Relaxed structures from a DFT study of an adlayer of TaCp on Al-terminated Al3Ta(110)

They can include metastable forms and reference structures, such as a clean host or a free molecule. Learned potentials proposed many of the starting structures, and made any amorphous part.

A slab (Al66C25H25Ta23, net moment 0.8 μB), relaxed in rev-vdW-DF2 with the first 48 atoms held:
139
Lattice="10.8783 0 0 -2.7196 12.8247 0 0 0 27.5" pbc="T T F"
Al 1.36 2.138 6
Al 4.079 2.138 6
Al 6.799 2.138 6
Al 9.518 2.138 6
Al -1.36 6.412 6
Al 1.36 6.412 6
Al 4.079 6.412 6
Al 6.799 6.412 6
Al -1.36 10.687 6
Al 1.36 10.687 6
Al 4.079 10.687 6
Al 6.799 10.687 6
Al 0 0 7.36
Ta 2.72 0 7.36
Al 5.439 0 7.36
Ta 8.159 0 7.36
Ta 0 4.275 7.36
Al 2.72 4.275 7.36
Ta 5.439 4.275 7.36
Al 8.159 4.275 7.36
Al 0 8.55 7.36
Ta 2.72 8.55 7.36
Al 5.439 8.55 7.36
Ta 8.159 8.55 7.36
Al 1.36 2.138 8.72
Al 4.079 2.138 8.72
Al 6.799 2.138 8.72
Al 9.518 2.138 8.72
Al -1.36 6.412 8.72
Al 1.36 6.412 8.72
Al 4.079 6.412 8.72
Al 6.799 6.412 8.72
Al -1.36 10.687 8.72
Al 1.36 10.687 8.72
Al 4.079 10.687 8.72
Al 6.799 10.687 8.72
Ta 0 0 10.079
Al 2.72 0 10.079
Ta 5.439 0 10.079
Al 8.159 0 10.079
Al 0 4.275 10.079
Ta 2.72 4.275 10.079
Al 5.439 4.275 10.079
Ta 8.159 4.275 10.079
Ta 0 8.55 10.079
Al 2.72 8.55 10.079
Ta 5.439 8.55 10.079
Al 8.159 8.55 10.079
Al 1.362 2.133 11.421
Al 9.519 2.11 11.414
Al -1.357 6.433 11.413
Al 1.36 6.415 11.405
Al -1.357 10.689 11.433
Al 6.806 10.702 11.392
Al 4.079 2.15 11.469
Al 6.779 2.127 11.474
Al 4.063 6.378 11.47
Al 6.796 6.412 11.488
Al 1.357 10.681 11.47
Al 4.074 10.695 11.456
Ta 2.72 0.01 12.739
Al 8.144 4.285 12.729
Ta 2.717 8.537 12.719
Ta 8.129 0.002 12.765
Ta -0.011 4.276 12.774
Ta 5.43 4.279 12.775
Al 5.435 8.482 12.751
Ta 8.147 8.581 12.764
Al 2.722 12.811 12.923
Al 2.719 4.248 12.992
Al -0.011 8.577 13.044
Al 8.126 12.818 13.126
Al 6.613 10.645 14.016
Al 1.24 2.223 14.127
Al 9.383 2.156 14.081
Al 1.287 6.36 14.06
Al 9.383 6.391 14.079
Al 4.029 1.968 14.246
Al -1.484 10.604 14.151
Al 3.976 10.703 14.224
Al 6.766 2.087 14.284
Al 4.048 6.463 14.268
Al 1.25 10.859 14.272
Al 6.734 6.444 14.399
Ta 8.123 4.249 15.43
Ta 2.366 8.521 15.449
Ta 5.259 8.673 15.45
Ta 1.974 0.022 15.458
Ta 5.298 4.131 15.539
H -0.585 8.155 16.099
H 0.203 4.197 16.19
H 8.238 8.727 16.228
H 7.039 11.146 16.294
H 2.678 2.816 16.441
H 2.703 5.482 16.473
C -0.744 4.152 16.721
C 0.332 8.261 16.677
C 7.296 8.96 16.715
C 6.625 10.217 16.676
H 9.679 1.945 16.794
H 0.484 10.454 16.848
H 10.136 0.02 16.915
C 3.452 3.428 16.888
C 3.449 4.84 16.925
C 9.38 2.967 16.986
H 0.967 6.148 17.099
C 1.175 7.21 17.14
C 0.905 9.491 17.078
C 0.312 0.032 17.179
C 9.398 5.26 17.228
H -1.182 6.301 17.241
C 1.089 1.206 17.403
H 0.747 2.231 17.389
C 6.487 8.056 17.442
C 5.404 10.093 17.398
H -1.903 10.68 17.477
C -1.59 11.717 17.46
C 4.621 2.971 17.569
C 4.602 5.266 17.632
H 6.74 7.021 17.632
H 4.693 10.895 17.575
H 4.947 1.942 17.692
C 8.187 3.343 17.657
C 2.377 0.786 17.812
C 8.204 4.761 17.804
H 4.876 6.293 17.824
C 2.274 7.804 17.814
C 2.115 9.218 17.771
C -0.313 12.207 17.85
C 5.32 8.757 17.875
H 7.444 2.646 18.025
C 5.302 4.11 18.053
H 3.169 1.428 18.157
H 2.774 9.957 18.218
H 0.522 11.633 18.231
H 7.484 5.373 18.331
H 3.041 7.241 18.329
H 4.557 8.374 18.538
H 6.152 4.088 18.717

A slab (Al66C30H30Ta24), relaxed in rev-vdW-DF2 with the first 48 atoms held:
150
Lattice="10.8783 0 0 -2.7196 12.8247 0 0 0 27.5" pbc="T T F"
Al 1.36 2.138 6
Al 4.079 2.138 6
Al 6.799 2.138 6
Al 9.518 2.138 6
Al -1.36 6.412 6
Al 1.36 6.412 6
Al 4.079 6.412 6
Al 6.799 6.412 6
Al -1.36 10.687 6
Al 1.36 10.687 6
Al 4.079 10.687 6
Al 6.799 10.687 6
Al 0 0 7.36
Ta 2.72 0 7.36
Al 5.439 0 7.36
Ta 8.159 0 7.36
Ta 0 4.275 7.36
Al 2.72 4.275 7.36
Ta 5.439 4.275 7.36
Al 8.159 4.275 7.36
Al 0 8.55 7.36
Ta 2.72 8.55 7.36
Al 5.439 8.55 7.36
Ta 8.159 8.55 7.36
Al 1.36 2.138 8.72
Al 4.079 2.138 8.72
Al 6.799 2.138 8.72
Al 9.518 2.138 8.72
Al -1.36 6.412 8.72
Al 1.36 6.412 8.72
Al 4.079 6.412 8.72
Al 6.799 6.412 8.72
Al -1.36 10.687 8.72
Al 1.36 10.687 8.72
Al 4.079 10.687 8.72
Al 6.799 10.687 8.72
Ta 0 0 10.079
Al 2.72 0 10.079
Ta 5.439 0 10.079
Al 8.159 0 10.079
Al 0 4.275 10.079
Ta 2.72 4.275 10.079
Al 5.439 4.275 10.079
Ta 8.159 4.275 10.079
Ta 0 8.55 10.079
Al 2.72 8.55 10.079
Ta 5.439 8.55 10.079
Al 8.159 8.55 10.079
Al 1.369 2.133 11.419
Al 9.529 2.127 11.405
Al 1.37 6.402 11.405
Al 4.088 6.408 11.419
Al 4.09 10.677 11.405
Al 6.808 10.683 11.419
Al 6.808 2.139 11.478
Al 4.069 2.163 11.476
Al -1.351 6.414 11.478
Al 6.788 6.438 11.476
Al -1.371 10.713 11.476
Al 1.368 10.689 11.478
Ta 2.73 -0.001 12.77
Al 5.451 0.038 12.763
Ta 0.003 4.235 12.758
Ta 5.45 4.274 12.77
Al 8.171 4.313 12.763
Ta 2.723 8.51 12.758
Ta 8.169 8.549 12.77
Al 0.012 8.588 12.763
Ta 5.443 12.785 12.758
Al -0.007 0.039 12.984
Al 2.712 4.314 12.984
Al 5.432 8.589 12.984
Al 1.33 2.213 14.104
Al 9.374 2.165 14.059
Al 1.215 6.44 14.059
Al 4.05 6.488 14.104
Al 3.935 10.715 14.06
Al 6.77 10.763 14.104
Al 4.066 2.117 14.283
Al 6.721 2.128 14.309
Al 6.785 6.392 14.283
Al 9.44 6.403 14.309
Al -1.373 10.666 14.283
Al 1.282 10.678 14.309
Ta 2.497 0.192 15.537
Ta 8.051 4.22 15.488
Ta 5.216 4.467 15.537
Ta -0.107 8.495 15.488
Ta 7.937 8.741 15.537
Ta 2.612 12.77 15.489
H 10.457 0.348 16.126
H 0.121 4.029 16.111
H 2.299 4.632 16.127
H 2.841 8.306 16.112
H 5.019 8.903 16.127
H 5.56 12.59 16.113
C -0.783 4.074 16.711
C 1.937 8.351 16.711
C 4.656 12.632 16.712
C 0.47 0.316 16.753
H 7.006 2.002 16.849
C 3.189 4.597 16.753
H -1.141 6.271 16.846
C 5.91 8.87 16.753
H 1.577 10.548 16.846
H 3.547 2.405 16.892
H 6.271 6.679 16.894
H -1.883 10.951 16.893
C 6.699 0.998 17.088
H 9.566 1.919 17.13
C 9.425 5.268 17.086
H 1.411 6.196 17.131
C 1.266 9.544 17.086
H 4.136 10.474 17.129
H 0.953 2.475 17.212
C 9.326 2.973 17.189
C 3.846 3.405 17.159
H 3.681 6.754 17.215
C 1.17 7.249 17.189
C 6.569 7.68 17.161
H 6.399 11.028 17.211
C 3.891 11.527 17.189
C -1.588 11.952 17.16
C 1.202 1.425 17.275
C 3.927 5.702 17.276
C 6.645 9.977 17.275
C 5.532 0.633 17.811
C 8.257 4.91 17.81
C 0.097 9.184 17.81
C 8.216 3.502 17.888
C 4.984 3.768 17.923
C 0.058 7.777 17.888
C 7.705 8.045 17.924
C 2.778 12.05 17.889
C -0.453 12.32 17.924
C 2.292 0.904 18.007
C 5.015 5.176 18.007
C 7.734 9.453 18.007
H 4.837 1.296 18.299
H 7.565 5.577 18.298
H -0.595 9.851 18.298
H 5.658 3.1 18.436
H 8.381 7.379 18.438
H 0.225 11.655 18.438
H 7.518 2.92 18.473
H -0.639 7.194 18.473
H 2.083 11.464 18.473
H 2.976 1.494 18.604
H 5.702 5.762 18.604
H 8.42 10.041 18.603

A slab (Al66C30H30Ta24), relaxed in rev-vdW-DF2 with the first 48 atoms held:
150
Lattice="10.8783 0 0 -2.7196 12.8247 0 0 0 27.5" pbc="T T F"
Al 1.36 2.138 6
Al 4.079 2.138 6
Al 6.799 2.138 6
Al 9.518 2.138 6
Al -1.36 6.412 6
Al 1.36 6.412 6
Al 4.079 6.412 6
Al 6.799 6.412 6
Al -1.36 10.687 6
Al 1.36 10.687 6
Al 4.079 10.687 6
Al 6.799 10.687 6
Al 0 0 7.36
Ta 2.72 0 7.36
Al 5.439 0 7.36
Ta 8.159 0 7.36
Ta 0 4.275 7.36
Al 2.72 4.275 7.36
Ta 5.439 4.275 7.36
Al 8.159 4.275 7.36
Al 0 8.55 7.36
Ta 2.72 8.55 7.36
Al 5.439 8.55 7.36
Ta 8.159 8.55 7.36
Al 1.36 2.138 8.72
Al 4.079 2.138 8.72
Al 6.799 2.138 8.72
Al 9.518 2.138 8.72
Al -1.36 6.412 8.72
Al 1.36 6.412 8.72
Al 4.079 6.412 8.72
Al 6.799 6.412 8.72
Al -1.36 10.687 8.72
Al 1.36 10.687 8.72
Al 4.079 10.687 8.72
Al 6.799 10.687 8.72
Ta 0 0 10.079
Al 2.72 0 10.079
Ta 5.439 0 10.079
Al 8.159 0 10.079
Al 0 4.275 10.079
Ta 2.72 4.275 10.079
Al 5.439 4.275 10.079
Ta 8.159 4.275 10.079
Ta 0 8.55 10.079
Al 2.72 8.55 10.079
Ta 5.439 8.55 10.079
Al 8.159 8.55 10.079
Al 1.358 2.131 11.424
Al 9.52 2.123 11.416
Al 4.078 2.154 11.433
Al -1.355 6.427 11.416
Al 1.362 6.421 11.412
Al -1.355 10.692 11.423
Al 6.81 10.7 11.408
Al 6.797 2.134 11.457
Al 4.067 6.391 11.466
Al 6.802 6.406 11.493
Al 1.357 10.668 11.48
Al 4.088 10.691 11.468
Ta 8.154 0.013 12.743
Ta 2.735 0.004 12.761
Ta -0.004 4.288 12.76
Ta 5.421 4.264 12.807
Al 8.16 4.27 12.76
Ta 2.729 8.549 12.751
Al 5.46 8.516 12.759
Ta 8.168 8.57 12.764
Al 2.742 12.811 12.786
Al 2.696 4.263 12.922
Al 10.85 -0.001 13.045
Al -0.01 8.552 13.03
Al 3.988 2.103 14.147
Al 1.281 2.185 14.123
Al 9.446 2.158 14.092
Al 1.329 6.335 14.085
Al 9.398 6.371 14.089
Al -1.424 10.658 14.102
Al 6.658 10.665 14.059
Al 6.826 2.077 14.235
Al 4.085 6.434 14.237
Al 3.992 10.705 14.252
Al 1.313 10.76 14.311
Al 6.752 6.395 14.365
Ta 2.352 0.02 15.528
Ta 5.233 0.118 15.53
Ta 8.171 4.232 15.521
Ta 2.46 8.365 15.505
Ta 5.336 8.613 15.482
Ta 5.379 4.014 15.587
H 10.336 0.112 16.09
H 0.209 4.064 16.149
H 2.422 4.354 16.088
H -0.458 8.036 16.09
H 8.29 8.944 16.087
H 5.464 12.673 16.217
C 0.334 0.049 16.735
C 3.301 4.321 16.731
C 0.438 8.105 16.707
C 7.387 8.88 16.686
C -0.688 4.139 16.757
H 3.99 6.438 16.759
H 3.879 10.545 16.754
C 4.537 12.683 16.78
H 7.191 6.678 16.927
H 0.593 10.305 16.948
H -0.97 6.361 17.037
H -2.074 10.654 17.02
H 6.741 11.02 17.025
C 3.691 11.569 17.037
C 4.136 5.416 17.071
H 1.085 5.969 17.086
C 6.796 7.665 17.119
C 6.557 9.958 17.123
H 6.973 2.009 17.183
H 9.606 1.99 17.151
H 0.833 2.205 17.208
H 3.49 2.168 17.162
C 9.39 3.049 17.222
C 9.562 5.349 17.17
C 1.257 7.032 17.182
C 0.998 9.326 17.165
C -1.752 11.671 17.173
C 6.62 1.002 17.31
C 1.074 1.152 17.269
C 3.854 3.167 17.326
C 2.554 12.028 17.748
C 5.619 7.993 17.848
C 5.401 0.596 17.912
C 8.297 3.603 17.942
C 5.197 4.937 17.879
C 8.413 5.008 17.911
C 2.302 7.607 17.936
C 2.159 9.01 17.92
C 5.489 9.396 17.861
C 2.139 0.614 18.033
C 5.02 3.549 18.035
C -0.65 12.033 17.975
H 1.765 11.427 18.16
H 5.96 5.527 18.359
H 4.976 7.319 18.393
H 4.754 9.954 18.424
H 4.714 1.207 18.473
H 7.804 5.71 18.464
H 3.04 7.053 18.502
H 2.788 9.695 18.47
H -0.044 11.34 18.545
H 5.648 2.915 18.644
H 7.595 3.054 18.551
H 2.805 1.183 18.669

A slab (Al66C35H35Ta25), relaxed in rev-vdW-DF2 with the first 48 atoms held:
161
Lattice="10.8783 0 0 -2.7196 12.8247 0 0 0 27.5" pbc="T T F"
Al 1.36 2.138 6
Al 4.079 2.138 6
Al 6.799 2.138 6
Al 9.518 2.138 6
Al -1.36 6.412 6
Al 1.36 6.412 6
Al 4.079 6.412 6
Al 6.799 6.412 6
Al -1.36 10.687 6
Al 1.36 10.687 6
Al 4.079 10.687 6
Al 6.799 10.687 6
Al 0 0 7.36
Ta 2.72 0 7.36
Al 5.439 0 7.36
Ta 8.159 0 7.36
Ta 0 4.275 7.36
Al 2.72 4.275 7.36
Ta 5.439 4.275 7.36
Al 8.159 4.275 7.36
Al 0 8.55 7.36
Ta 2.72 8.55 7.36
Al 5.439 8.55 7.36
Ta 8.159 8.55 7.36
Al 1.36 2.138 8.72
Al 4.079 2.138 8.72
Al 6.799 2.138 8.72
Al 9.518 2.138 8.72
Al -1.36 6.412 8.72
Al 1.36 6.412 8.72
Al 4.079 6.412 8.72
Al 6.799 6.412 8.72
Al -1.36 10.687 8.72
Al 1.36 10.687 8.72
Al 4.079 10.687 8.72
Al 6.799 10.687 8.72
Ta 0 0 10.079
Al 2.72 0 10.079
Ta 5.439 0 10.079
Al 8.159 0 10.079
Al 0 4.275 10.079
Ta 2.72 4.275 10.079
Al 5.439 4.275 10.079
Ta 8.159 4.275 10.079
Ta 0 8.55 10.079
Al 2.72 8.55 10.079
Ta 5.439 8.55 10.079
Al 8.159 8.55 10.079
Al 1.365 10.7 11.346
Al 4.08 2.141 11.424
Al 9.514 2.135 11.428
Al 9.519 6.403 11.377
Al 4.078 10.709 11.433
Al 6.78 2.127 11.491
Al 1.356 2.155 11.505
Al 1.355 6.421 11.478
Al 4.088 6.412 11.451
Al 6.804 6.397 11.481
Al -1.336 10.663 11.458
Al 6.805 10.686 11.474
Ta 2.744 8.57 12.741
Al 5.47 8.572 12.749
Ta 2.729 0.003 12.793
Ta 8.167 0.02 12.766
Al 8.131 4.214 12.777
Ta -0.015 4.307 12.784
Al 2.7 4.349 12.808
Ta 5.419 4.25 12.806
Ta 8.174 8.524 12.763
Al 8.155 12.774 12.766
Al 0.011 8.433 13.002
Al 5.488 0.042 13.085
Al 1.355 10.582 13.897
Al 9.475 6.379 13.981
Al 9.569 2.112 14.102
Al 4.036 2.163 14.071
Al 4.153 10.642 14.105
Al 4.11 6.496 14.178
Al -1.471 10.527 14.201
Al 6.777 6.466 14.27
Al 6.794 10.678 14.293
Al 1.341 2.147 14.351
Al 6.857 2.181 14.383
Al 1.466 6.47 14.394
Ta 5.387 8.604 15.419
Ta 2.804 4.269 15.517
Ta 8.247 4.372 15.466
Ta 0.056 12.211 15.515
Ta -2.664 12.811 15.474
H 2.02 9.703 15.861
H -0.461 3.854 16.026
H 4.873 4.765 15.99
H -0.409 6.703 15.967
H 4.855 1.926 16.185
C -1.199 5.937 16.251
C 1.436 10.47 16.381
H 8.425 1.558 16.452
C 4.148 2.729 16.48
H 7.918 7.226 16.602
H 2.89 12.164 16.646
H 5.628 11.751 16.69
C 9.238 0.946 16.839
C -0.803 4.597 16.816
C 8.37 6.254 16.756
H 3.194 7.25 16.838
H -0.465 9.354 16.766
H 2.28 1.565 16.927
C 4.599 4.106 16.907
C 0.146 10.235 16.948
C 1.941 11.7 16.919
C 2.82 2.508 16.987
C 6.454 12.372 17.02
C 4.087 7.798 17.136
C 10.486 1.41 17.349
Ta 1.106 5.648 17.28
H 5.658 6.189 17.311
H -0.035 2.432 17.383
Ta 6.592 3.262 17.41
C 5.383 7.235 17.383
C 4.168 9.201 17.386
H 3.352 9.907 17.413
C 7.669 11.949 17.633
C 8.91 4.162 17.672
C 3.447 4.648 17.722
C 7.929 5.258 17.732
C 2.409 3.623 17.806
C 6.24 8.299 17.773
C 5.501 9.497 17.771
C -0.125 11.286 17.845
C 0.963 12.206 17.814
C 0.31 0.288 17.861
H 7.937 10.923 17.87
H 7.282 8.226 18.071
H 1.434 8.699 18.121
H 5.857 10.452 18.124
H -1.097 7.75 18.297
H 3.759 0.28 18.41
H 1.234 0.361 18.418
H 6.178 0.284 18.506
H 9.15 3.482 18.481
H 3.678 5.383 18.481
C 1.127 7.754 18.547
H -0.975 11.323 18.511
H 1.699 3.472 18.622
H 7.387 5.591 18.622
C -0.202 7.273 18.686
C 6.259 1.302 18.872
H 4.135 2.043 19.01
H 8.459 1.518 19.177
C 5.192 2.199 19.185
C 1.978 6.826 19.207
C 7.463 1.944 19.27
H 3.048 6.961 19.331
C -0.169 6.049 19.404
C 5.733 3.385 19.742
H -1.026 5.432 19.652
C 1.181 5.766 19.724
C 7.135 3.218 19.808
H 5.171 4.258 20.067
H 7.837 3.946 20.207
H 1.537 4.919 20.308

A slab (Al66C35H35Ta25, net moment 0.3 μB), relaxed in rev-vdW-DF2 with the first 48 atoms held:
161
Lattice="10.8783 0 0 -2.7196 12.8247 0 0 0 27.5" pbc="T T F"
Al 1.36 2.138 6
Al 4.079 2.138 6
Al 6.799 2.138 6
Al 9.518 2.138 6
Al -1.36 6.412 6
Al 1.36 6.412 6
Al 4.079 6.412 6
Al 6.799 6.412 6
Al -1.36 10.687 6
Al 1.36 10.687 6
Al 4.079 10.687 6
Al 6.799 10.687 6
Al 0 0 7.36
Ta 2.72 0 7.36
Al 5.439 0 7.36
Ta 8.159 0 7.36
Ta 0 4.275 7.36
Al 2.72 4.275 7.36
Ta 5.439 4.275 7.36
Al 8.159 4.275 7.36
Al 0 8.55 7.36
Ta 2.72 8.55 7.36
Al 5.439 8.55 7.36
Ta 8.159 8.55 7.36
Al 1.36 2.138 8.72
Al 4.079 2.138 8.72
Al 6.799 2.138 8.72
Al 9.518 2.138 8.72
Al -1.36 6.412 8.72
Al 1.36 6.412 8.72
Al 4.079 6.412 8.72
Al 6.799 6.412 8.72
Al -1.36 10.687 8.72
Al 1.36 10.687 8.72
Al 4.079 10.687 8.72
Al 6.799 10.687 8.72
Ta 0 0 10.079
Al 2.72 0 10.079
Ta 5.439 0 10.079
Al 8.159 0 10.079
Al 0 4.275 10.079
Ta 2.72 4.275 10.079
Al 5.439 4.275 10.079
Ta 8.159 4.275 10.079
Ta 0 8.55 10.079
Al 2.72 8.55 10.079
Ta 5.439 8.55 10.079
Al 8.159 8.55 10.079
Al 4.075 2.148 11.435
Al 9.517 2.136 11.403
Al -1.357 6.409 11.393
Al 1.361 10.696 11.354
Al 4.075 10.703 11.404
Al 6.78 2.124 11.471
Al 1.356 2.168 11.523
Al 1.355 6.431 11.492
Al 4.085 6.406 11.473
Al 6.808 6.39 11.489
Al -1.341 10.659 11.475
Al 6.802 10.681 11.476
Ta 2.723 0.002 12.737
Al 5.466 8.509 12.732
Ta 8.165 0.014 12.759
Ta 5.422 4.238 12.809
Al 8.127 4.223 12.773
Ta -0.012 4.308 12.805
Al 2.706 4.373 12.831
Ta 8.175 8.525 12.799
Ta 2.735 8.591 12.756
Al 8.156 12.788 12.766
Al 5.473 0.034 13.026
Al -0.001 8.45 13.005
Al 1.339 10.6 13.919
Al 9.585 2.124 14.036
Al 9.489 6.34 14.019
Al 4.184 10.624 14.026
Al 4.001 2.193 14.104
Al 6.85 2.128 14.308
Al 6.782 6.439 14.308
Al 4.106 6.455 14.271
Al -1.433 10.611 14.258
Al 6.831 10.694 14.271
Al 1.346 2.215 14.429
Al 1.44 6.593 14.461
Ta 8.255 4.261 15.432
Ta 5.439 8.624 15.373
Ta 0.145 12.464 15.446
Ta 0.086 0.051 15.479
Ta 2.672 4.388 15.553
H 3.058 11.527 15.904
H -0.512 6.609 16.015
H 9.02 2.073 16.221
H 4.935 2.426 16.298
H -0.315 3.707 16.312
C 9.619 5.733 16.31
H 1.123 9.618 16.356
H 5.439 12.273 16.416
C 2.129 11.642 16.46
C 4.192 3.094 16.727
H 5.409 4.938 16.702
C 1.117 10.653 16.696
H 7.839 6.975 16.844
H 3.366 7.147 16.844
C 6.36 12.652 16.848
C 8.298 5.991 16.85
C 9.385 1.226 17.027
C -0.747 4.485 16.98
C 4.471 4.464 16.972
H 2.377 1.842 17.142
C 4.178 7.816 17.108
H 3.175 9.813 17.061
H 5.127 0.871 17.206
C 2.885 2.795 17.208
Ta 0.951 5.903 17.216
C 4.068 9.229 17.194
C 1.791 12.813 17.176
C 7.427 11.896 17.435
C 5.524 7.468 17.451
H 7.501 10.82 17.514
C -0.16 1.299 17.564
H 5.922 6.471 17.551
H -0.722 8.568 17.621
C 5.321 9.751 17.584
C 0.164 11.241 17.576
Ta 7.74 2.591 17.66
C 6.227 8.673 17.727
H 0.351 2.22 17.822
C 7.946 4.893 17.759
C 3.388 4.995 17.759
H 5.506 10.787 17.811
C 2.374 3.962 17.892
C 0.597 12.56 17.887
C -2.466 12.811 17.893
H 7.273 8.746 18.021
H -0.718 10.744 17.964
C 9.197 4.103 18.122
H 1.936 8.8 18.129
C -0.118 7.917 18.25
H 3.501 5.88 18.363
H 7.152 5.109 18.481
C 1.276 8.021 18.479
H -1.62 12.552 18.508
H 2.848 0.427 18.579
H 1.601 3.901 18.665
H 3.787 12.656 18.658
H 4.915 2.04 18.908
H 9.255 6.465 19.026
C -0.596 6.8 18.987
C 6.79 0.789 19.086
H 9.612 4.194 19.136
C 5.958 1.946 19.197
C 1.659 6.953 19.325
C 0.5 6.179 19.629
H 8.909 0.437 19.708
C 8.047 1.099 19.664
H 2.65 6.808 19.745
C 6.711 2.96 19.843
C 8.003 2.434 20.127
H 6.345 3.949 20.109
H 0.455 5.321 20.296
H 8.811 2.96 20.626

A slab (Al66C35H35Ta25, net moment 0.3 μB), relaxed in rev-vdW-DF2 with the first 48 atoms held:
161
Lattice="10.8783 0 0 -2.7196 12.8247 0 0 0 27.5" pbc="T T F"
Al 1.36 2.138 6
Al 4.079 2.138 6
Al 6.799 2.138 6
Al 9.518 2.138 6
Al -1.36 6.412 6
Al 1.36 6.412 6
Al 4.079 6.412 6
Al 6.799 6.412 6
Al -1.36 10.687 6
Al 1.36 10.687 6
Al 4.079 10.687 6
Al 6.799 10.687 6
Al 0 0 7.36
Ta 2.72 0 7.36
Al 5.439 0 7.36
Ta 8.159 0 7.36
Ta 0 4.275 7.36
Al 2.72 4.275 7.36
Ta 5.439 4.275 7.36
Al 8.159 4.275 7.36
Al 0 8.55 7.36
Ta 2.72 8.55 7.36
Al 5.439 8.55 7.36
Ta 8.159 8.55 7.36
Al 1.36 2.138 8.72
Al 4.079 2.138 8.72
Al 6.799 2.138 8.72
Al 9.518 2.138 8.72
Al -1.36 6.412 8.72
Al 1.36 6.412 8.72
Al 4.079 6.412 8.72
Al 6.799 6.412 8.72
Al -1.36 10.687 8.72
Al 1.36 10.687 8.72
Al 4.079 10.687 8.72
Al 6.799 10.687 8.72
Ta 0 0 10.079
Al 2.72 0 10.079
Ta 5.439 0 10.079
Al 8.159 0 10.079
Al 0 4.275 10.079
Ta 2.72 4.275 10.079
Al 5.439 4.275 10.079
Ta 8.159 4.275 10.079
Ta 0 8.55 10.079
Al 2.72 8.55 10.079
Ta 5.439 8.55 10.079
Al 8.159 8.55 10.079
Al 4.074 2.147 11.433
Al 9.516 2.135 11.403
Al -1.359 6.409 11.392
Al 1.36 10.695 11.353
Al 4.074 10.702 11.404
Al 6.779 2.123 11.471
Al 1.354 2.167 11.523
Al 1.354 6.43 11.492
Al 4.084 6.405 11.473
Al 6.806 6.389 11.489
Al -1.342 10.659 11.475
Al 6.801 10.68 11.476
Ta 2.722 0 12.739
Al 5.464 8.509 12.732
Ta 8.163 0.013 12.759
Ta 5.42 4.236 12.808
Al 8.124 4.222 12.772
Ta -0.014 4.306 12.805
Al 2.704 4.371 12.83
Ta 8.173 8.524 12.798
Ta 2.733 8.589 12.756
Al 8.154 12.787 12.767
Al 5.472 0.034 13.024
Al -0.004 8.447 13.005
Al 1.335 10.599 13.917
Al 9.579 2.123 14.037
Al 9.484 6.339 14.018
Al 4.179 10.624 14.026
Al 3.996 2.191 14.1
Al 6.845 2.128 14.308
Al 6.778 6.44 14.308
Al 4.102 6.451 14.269
Al -1.443 10.604 14.257
Al 6.822 10.689 14.272
Al 1.339 2.208 14.429
Al 1.437 6.585 14.46
Ta 8.249 4.262 15.432
Ta 5.427 8.62 15.373
Ta 0.126 12.45 15.449
Ta 0.07 0.047 15.482
Ta 2.669 4.377 15.551
H 3.03 11.472 15.905
H -0.509 6.599 16.014
H 9 2.066 16.221
H 4.917 2.389 16.291
H -0.321 3.696 16.307
C 9.619 5.725 16.312
H 1.074 9.588 16.354
H 5.422 12.261 16.421
C 2.102 11.601 16.458
C 4.178 3.065 16.716
H 5.411 4.899 16.704
C 1.079 10.623 16.696
H 7.845 6.974 16.849
H 3.363 7.125 16.844
C 8.3 5.988 16.854
C 6.342 12.643 16.852
C 9.362 1.219 17.031
C 4.47 4.431 16.971
C -0.752 4.473 16.977
H 2.353 1.825 17.13
C 4.173 7.796 17.107
H 3.162 9.789 17.073
H 5.125 0.827 17.202
C 2.869 2.775 17.199
Ta 0.947 5.889 17.215
C 4.057 9.208 17.201
C 1.779 12.776 17.175
C 5.522 7.451 17.444
C 7.412 11.89 17.438
H 5.924 6.455 17.534
H 7.488 10.814 17.517
C -0.182 1.295 17.566
H -0.731 8.55 17.641
C 5.311 9.733 17.59
C 0.134 11.222 17.576
Ta 7.718 2.593 17.655
C 6.22 8.657 17.724
H 0.327 2.216 17.823
C 7.947 4.892 17.764
C 3.393 4.967 17.76
H 5.493 10.769 17.82
C 2.369 3.944 17.887
C 0.583 12.536 17.887
C -2.484 12.808 17.896
H 7.268 8.734 18.015
H -0.754 10.736 17.965
C 9.191 4.091 18.118
H 1.928 8.784 18.132
C -0.121 7.898 18.263
H 3.511 5.853 18.364
H 7.157 5.113 18.49
C 1.274 8.003 18.483
H -1.636 12.553 18.509
H 2.843 0.409 18.58
H 1.596 3.886 18.66
H 3.795 12.647 18.665
H 4.882 2.005 18.877
H 9.258 6.44 19.042
C -0.593 6.777 18.999
C 6.776 0.789 19.087
H 9.612 4.17 19.131
C 5.923 1.932 19.176
C 1.664 6.931 19.322
C 0.508 6.155 19.631
H 8.894 0.481 19.734
C 8.022 1.127 19.674
H 2.657 6.786 19.736
C 6.651 2.966 19.82
C 7.948 2.466 20.124
H 6.263 3.95 20.071
H 0.468 5.294 20.294
H 8.74 3.011 20.629
